Relaxed structures from a DFT study of a Si dangling bond (backed by two C and one N) near the interface of nitrided SiO2 on 4H-SiC(11-20)

They can include metastable forms and reference structures, such as a clean host or a free molecule. Learned potentials proposed many of the starting structures, and made any amorphous part.

A reaction's end (C68H4N12O60Si107), relaxed in HSE06:
251
Lattice="10.6618 0 0 0 10.0772 0 0.2082 1.0451 27.3764" pbc="T T T"
Si 2.632 0.169 0.617
C 2.721 2.13 0.583
Si 8.012 0.404 0.743
Si 0.948 2.881 0.658
Si 9.951 5.387 0.696
Si 6.198 7.815 0.73
C 6.301 9.689 0.72
Si 6.261 2.852 0.804
Si 4.589 5.282 0.801
Si 0.938 7.842 0.789
N 7.845 2.15 0.932
N 0.873 4.642 0.871
N 6.209 4.602 0.919
N 4.629 7.033 0.929
N 10.015 7.134 0.919
N 1.006 9.603 0.872
C 0.038 2.126 2.148
C 8.933 4.667 2.136
C 3.618 9.656 2.142
Si 0.075 0.237 2.187
Si 5.375 0.262 2.216
Si 3.579 2.742 2.217
Si 8.908 2.776 2.192
C 3.58 4.639 2.236
Si 1.817 5.271 2.218
Si 7.163 5.282 2.214
C 1.878 7.152 2.233
C 7.208 7.169 2.166
Si 3.648 7.75 2.223
Si 8.982 7.797 2.195
C 8.962 9.699 2.168
C 5.342 2.143 2.263
Si 2.718 0.216 3.721
Si 8.068 0.247 3.743
C 2.69 2.115 3.739
Si 0.916 2.75 3.733
Si 9.821 5.282 3.735
Si 6.3 7.796 3.742
C 6.286 9.689 3.739
C 8.061 2.149 3.762
Si 6.27 2.765 3.774
C 0.933 4.643 3.759
C 6.284 4.659 3.771
Si 4.494 5.273 3.773
C 4.52 7.173 3.778
C 9.832 7.182 3.76
Si 0.958 7.792 3.764
C 0.938 9.685 3.752
Si 0.059 0.238 5.29
Si 5.393 0.238 5.279
C 0.047 2.132 5.283
C 5.378 2.132 5.296
Si 3.598 2.749 5.282
Si 8.937 2.76 5.297
C 3.603 4.639 5.298
C 8.938 4.65 5.279
Si 1.827 5.272 5.292
Si 7.165 5.282 5.298
C 1.843 7.169 5.294
C 7.177 7.176 5.283
Si 3.621 7.795 5.298
Si 8.95 7.799 5.292
C 3.614 9.684 5.271
C 8.945 9.688 5.284
C 2.714 2.131 6.824
C 8.045 2.136 6.832
Si 0.939 2.755 6.82
Si 6.269 2.76 6.827
C 0.941 4.644 6.827
C 6.274 4.649 6.83
Si 4.497 5.276 6.829
Si 9.831 5.279 6.819
C 4.506 7.171 6.832
C 9.838 7.173 6.824
Si 0.951 7.795 6.824
Si 6.281 7.798 6.816
C 0.947 9.684 6.83
C 6.277 9.686 6.816
Si 2.721 10.316 6.817
Si 8.054 10.319 6.821
C 7.174 7.174 8.346
Si 5.387 10.319 8.349
C 5.378 2.136 8.355
C 10.712 2.131 8.358
Si 3.603 2.757 8.365
Si 8.936 2.757 8.367
C 3.606 4.646 8.362
C 8.939 4.646 8.357
Si 1.831 5.277 8.358
Si 7.165 5.281 8.359
C 1.842 7.171 8.352
Si 3.616 7.798 8.364
Si 8.948 7.796 8.354
C 3.61 9.687 8.358
C 8.945 9.685 8.357
Si 10.72 10.316 8.371
C 2.711 2.133 9.909
C 8.042 2.134 9.905
Si 0.932 2.752 9.898
Si 6.266 2.762 9.886
C 0.939 4.641 9.891
C 6.274 4.651 9.893
Si 4.5 5.28 9.892
Si 9.825 5.274 9.894
C 4.513 7.177 9.899
C 9.843 7.169 9.883
Si 0.958 7.793 9.885
Si 6.289 7.8 9.879
C 0.949 9.683 9.919
C 6.28 9.688 9.876
Si 2.724 10.315 9.904
Si 8.056 10.318 9.894
C 5.381 2.147 11.414
C 10.703 2.127 11.431
Si 3.592 2.763 11.449
C 8.924 4.639 11.437
C 3.62 4.656 11.425
Si 1.835 5.266 11.419
Si 7.152 5.285 11.429
C 1.854 7.173 11.403
C 7.182 7.181 11.404
Si 3.634 7.798 11.441
Si 8.968 7.798 11.414
C 3.614 9.695 11.447
C 8.943 9.69 11.432
Si 5.4 10.323 11.405
Si 8.92 2.745 11.454
Si 10.719 10.307 11.469
Si 9.845 5.283 12.944
C 9.895 7.169 12.94
C 6.298 9.692 12.942
C 2.665 2.143 13.027
C 8.019 2.126 13.028
Si 0.889 2.719 12.996
Si 6.25 2.77 12.966
C 0.93 4.623 12.961
C 6.267 4.66 13.004
Si 4.481 5.289 12.983
C 4.559 7.171 13.004
Si 1 7.788 12.956
Si 6.324 7.796 12.959
Si 2.708 10.337 12.991
Si 8.075 10.298 12.998
C 0.953 9.677 13.068
N 5.221 2.141 14.238
N 2.019 7.104 14.216
N 10.573 2.003 14.305
N 3.49 4.625 14.292
N 7.331 7.137 14.252
N 9.015 9.577 14.332
Si 1.883 5.372 14.389
Si 7.245 5.382 14.448
Si 8.941 7.816 14.413
Si 5.348 10.457 14.357
Si 8.994 2.767 14.519
Si 3.643 2.875 14.454
C 9.001 4.67 14.53
Si 3.59 7.822 14.463
C 3.652 9.687 14.465
Si 10.599 10.331 14.554
H 3.143 10.043 15.37
O 6.339 10.121 15.577
O 0.919 5.162 15.705
O 9.646 7.113 15.723
H 8.418 2.275 15.788
O 6.464 4.945 15.793
Si 9.983 5.507 15.897
O 4.167 7.327 15.897
O 3.15 2.529 15.984
O 0.437 9.914 16.077
O 4.156 4.684 17.107
Si 5.735 5.056 17.209
Si 6.378 10.018 17.158
Si 3.337 3.326 17.399
O 9.55 5.077 17.394
Si 4.623 7.598 17.418
O 5.118 9.122 17.61
O 7.748 9.335 17.6
Si 0.527 9.978 17.711
O 6.401 1.414 17.766
O 5.827 6.569 17.751
O 0.411 1.447 18.13
O 1.907 3.578 18.075
O 6.405 4.004 18.227
O 1.938 9.418 18.27
O 4.221 2.514 18.494
O 3.418 7.334 18.456
O 10.06 9.168 18.556
Si 5.827 2.575 18.699
Si 0.947 2.673 19.011
Si 9.873 5.032 18.974
Si 8.513 9.294 19.012
O 0.436 6.039 19.321
Si 2.736 8.498 19.34
O 10.314 3.544 19.417
O 7.894 8.033 19.805
O 8.617 5.503 19.889
O 8.253 10.598 19.945
O 3.934 9.301 20.064
O 6.304 2.346 20.207
O 1.796 2.19 20.293
O 1.785 7.896 20.504
Si 0.658 6.778 20.747
Si 8.433 6.866 20.765
Si 7.195 1.222 20.956
O 9.899 7.394 21.233
O 6.13 10.17 21.445
Si 4.551 9.785 21.469
O 3.728 1.04 21.824
Si 2.343 1.846 21.757
O 1.028 5.706 21.907
O 7.465 6.622 22.025
O 8.04 1.981 22.114
O 1.173 0.986 22.485
O 4.31 8.601 22.54
O 2.665 3.166 22.642
O 9.675 4.121 22.665
O 6.997 4.231 22.95
Si 8.315 3.284 23.043
Si 0.178 5.157 23.175
Si 6.841 5.809 23.293
O 5.307 6.324 23.554
Si 4.938 7.897 23.846
O 10.187 6.367 23.993
O 6.39 8.54 24.075
Si 1.019 10.855 24.08
Si 2.323 3.396 24.205
O 1.208 4.543 24.246
O 1.897 9.598 24.54
O 10.132 10.737 24.451
O 8.565 2.784 24.568
O 7.695 5.997 24.665
O 1.651 2.066 24.826
O 7.559 10.522 25.032
O 3.598 3.751 25.112
Si 9.1 6.665 25.127
O 3.997 8.237 25.132
O 8.884 8.262 25.064
Si 8.887 1.339 25.204
Si 7.43 8.935 25.215
Si 2.842 9.181 25.779
Si 4.043 3.995 26.642
O 9.537 6.133 26.593
O 6.906 8.405 26.64
O 3.385 10.494 26.63
O 9.158 1.334 26.79
H 0.418 3.619 26.797
O 1.887 8.376 26.808
O 5.592 3.474 26.853
O 4.114 5.619 26.869
H 5.971 11.079 27.206

A reaction's end (C68H4N12O60Si107), relaxed in HSE06:
251
Lattice="10.6618 0 0 0 10.0772 0 0.2082 1.0451 27.3764" pbc="T T T"
H 2.002 2.276 0.041
C 2.997 1.971 0.481
Si 0.388 3.021 0.465
Si 2.724 0.077 0.602
Si 9.877 5.482 0.715
Si 6.203 7.815 0.729
C 6.311 9.691 0.723
Si 8.022 0.409 0.756
Si 6.317 2.865 0.802
Si 4.596 5.264 0.787
Si 0.931 7.859 0.787
N 6.221 4.609 0.933
N 0.77 4.713 0.881
N 4.635 7.015 0.922
N 9.982 7.209 0.926
N 1.048 9.621 0.86
N 7.881 2.156 0.962
Si 0.093 0.267 2.169
Si 5.388 0.258 2.219
C 5.356 2.147 2.242
C 0.023 2.156 2.167
Si 3.585 2.729 2.177
Si 8.892 2.791 2.244
C 3.552 4.628 2.204
C 8.906 4.694 2.16
Si 1.78 5.267 2.205
Si 7.146 5.299 2.238
C 1.871 7.152 2.227
C 7.201 7.185 2.179
Si 3.653 7.725 2.226
Si 8.969 7.834 2.22
C 3.647 9.621 2.158
C 8.972 9.723 2.181
Si 2.723 0.211 3.713
C 2.692 2.112 3.708
Si 0.915 2.761 3.72
Si 9.813 5.296 3.747
Si 6.292 7.801 3.75
C 0.941 9.697 3.742
C 6.292 9.694 3.747
Si 8.073 0.259 3.755
C 8.047 2.16 3.791
Si 6.259 2.771 3.776
C 0.924 4.65 3.762
C 6.264 4.662 3.779
Si 4.473 5.263 3.764
C 4.515 7.16 3.781
C 9.83 7.196 3.769
Si 0.957 7.801 3.759
Si 0.063 0.248 5.287
Si 5.392 0.241 5.282
C 0.05 2.141 5.284
C 5.37 2.135 5.295
Si 3.589 2.748 5.269
Si 8.939 2.769 5.313
C 3.591 4.637 5.293
C 8.931 4.658 5.288
Si 1.818 5.277 5.291
Si 7.154 5.287 5.303
C 1.838 7.175 5.293
C 7.174 7.181 5.287
Si 3.616 7.795 5.297
Si 8.948 7.807 5.3
C 3.614 9.685 5.27
C 8.948 9.696 5.29
C 2.711 2.133 6.818
C 8.043 2.141 6.84
Si 0.936 2.76 6.821
Si 6.264 2.763 6.827
C 0.936 4.649 6.828
C 6.267 4.652 6.834
Si 4.49 5.277 6.826
Si 9.826 5.285 6.826
C 4.502 7.173 6.832
C 9.835 7.178 6.83
Si 0.949 7.801 6.824
Si 6.277 7.802 6.819
C 0.946 9.689 6.829
C 6.277 9.69 6.818
Si 2.72 10.317 6.816
Si 8.054 10.324 6.826
C 7.171 7.177 8.348
C 5.376 2.139 8.355
C 10.71 2.136 8.36
Si 3.6 2.76 8.361
Si 8.934 2.761 8.373
C 3.602 4.649 8.36
C 8.935 4.65 8.362
Si 1.827 5.281 8.359
Si 7.161 5.284 8.363
C 1.84 7.175 8.353
Si 3.614 7.8 8.364
Si 8.946 7.801 8.359
C 3.609 9.69 8.358
C 8.944 9.689 8.361
Si 5.386 10.322 8.351
Si 10.72 10.32 8.371
C 2.709 2.136 9.907
C 8.04 2.137 9.91
Si 0.931 2.755 9.899
Si 6.264 2.765 9.887
C 0.937 4.644 9.893
C 6.271 4.653 9.896
Si 4.498 5.282 9.891
Si 9.823 5.277 9.898
C 4.512 7.179 9.899
C 9.841 7.172 9.886
Si 0.956 7.797 9.886
Si 6.287 7.803 9.881
C 0.948 9.686 9.919
C 6.279 9.691 9.878
Si 2.723 10.318 9.904
Si 8.056 10.321 9.898
C 5.38 2.149 11.415
C 10.702 2.13 11.433
Si 3.591 2.766 11.449
C 8.923 4.642 11.441
C 3.618 4.658 11.426
Si 1.834 5.269 11.42
Si 7.151 5.288 11.431
C 1.853 7.176 11.404
C 7.181 7.184 11.406
Si 3.633 7.8 11.441
Si 8.967 7.801 11.417
C 3.613 9.697 11.447
C 8.942 9.693 11.435
Si 5.4 10.325 11.407
Si 8.919 2.747 11.457
Si 10.719 10.31 11.47
Si 9.846 5.285 12.947
C 9.894 7.171 12.943
C 6.298 9.694 12.943
C 2.665 2.146 13.028
C 8.019 2.128 13.032
Si 0.889 2.721 12.998
Si 6.25 2.772 12.968
C 0.93 4.625 12.962
C 6.266 4.662 13.007
Si 4.481 5.29 12.984
C 4.558 7.173 13.003
Si 1 7.79 12.957
Si 6.324 7.798 12.961
Si 2.708 10.339 12.992
Si 8.075 10.3 13.001
C 0.954 9.678 13.067
N 5.221 2.143 14.238
N 2.02 7.106 14.217
N 10.573 2.004 14.307
N 3.49 4.626 14.293
N 7.331 7.138 14.254
N 9.016 9.579 14.334
Si 1.884 5.374 14.39
Si 8.941 7.817 14.416
Si 5.348 10.46 14.358
Si 8.995 2.768 14.522
Si 3.643 2.876 14.455
C 9.002 4.671 14.535
Si 7.246 5.383 14.451
Si 3.591 7.824 14.463
C 3.652 9.689 14.466
Si 10.601 10.331 14.553
H 3.143 10.044 15.37
O 6.342 10.127 15.575
O 0.922 5.164 15.707
O 9.646 7.114 15.726
H 8.42 2.276 15.792
O 6.47 4.942 15.797
Si 9.986 5.509 15.901
O 4.175 7.326 15.893
O 3.154 2.529 15.986
O 0.448 9.908 16.072
O 4.162 4.681 17.11
Si 5.741 5.054 17.215
Si 6.385 10.019 17.156
Si 3.344 3.323 17.403
O 9.564 5.081 17.403
Si 4.63 7.596 17.415
O 5.127 9.12 17.606
O 7.757 9.336 17.592
Si 0.538 9.977 17.705
O 6.408 1.413 17.769
O 5.831 6.568 17.753
O 0.413 1.447 18.115
O 1.914 3.576 18.079
O 6.411 4.003 18.233
O 1.949 9.426 18.271
O 3.419 7.333 18.448
O 4.229 2.511 18.498
O 10.072 9.165 18.549
Si 5.835 2.572 18.705
Si 0.953 2.664 19.007
Si 9.889 5.028 18.982
Si 8.525 9.292 19.003
O 0.455 6.029 19.34
Si 2.747 8.499 19.338
O 10.323 3.536 19.42
O 7.911 8.027 19.791
O 8.634 5.499 19.897
O 8.262 10.593 19.94
O 3.955 9.292 20.056
O 6.314 2.338 20.212
O 1.801 2.163 20.283
O 1.797 7.899 20.504
Si 0.674 6.779 20.76
Si 8.45 6.869 20.761
Si 7.21 1.216 20.959
O 9.913 7.397 21.238
Si 4.565 9.773 21.466
O 6.144 10.163 21.452
Si 2.355 1.835 21.748
O 3.736 1.024 21.819
O 1.048 5.723 21.932
O 7.477 6.637 22.018
O 8.069 1.973 22.108
O 1.185 0.991 22.493
O 4.31 8.585 22.53
O 2.69 3.164 22.612
O 9.723 4.104 22.681
O 7.035 4.227 22.914
Si 8.348 3.278 23.037
Si 0.22 5.144 23.202
Si 6.855 5.799 23.267
O 5.318 6.301 23.52
Si 4.922 7.862 23.832
O 10.213 6.33 24.044
O 6.344 8.549 24.104
Si 1.052 10.861 24.09
Si 2.393 3.388 24.186
O 1.283 4.54 24.249
O 1.901 9.578 24.533
O 10.169 10.769 24.479
O 8.57 2.789 24.569
O 7.691 5.991 24.648
O 1.739 2.055 24.823
O 3.712 3.719 25.048
O 8.869 8.268 24.996
O 7.575 10.529 25.016
Si 9.083 6.675 25.119
O 3.945 8.126 25.107
Si 8.9 1.35 25.211
Si 7.424 8.946 25.204
Si 2.825 9.101 25.765
Si 4.232 3.94 26.556
O 9.45 6.21 26.623
O 6.941 8.415 26.646
O 3.437 10.367 26.628
O 9.155 1.335 26.798
O 5.791 3.494 26.767
O 4.179 5.555 26.847
O 1.834 8.345 26.798
H 5.988 11.089 27.208
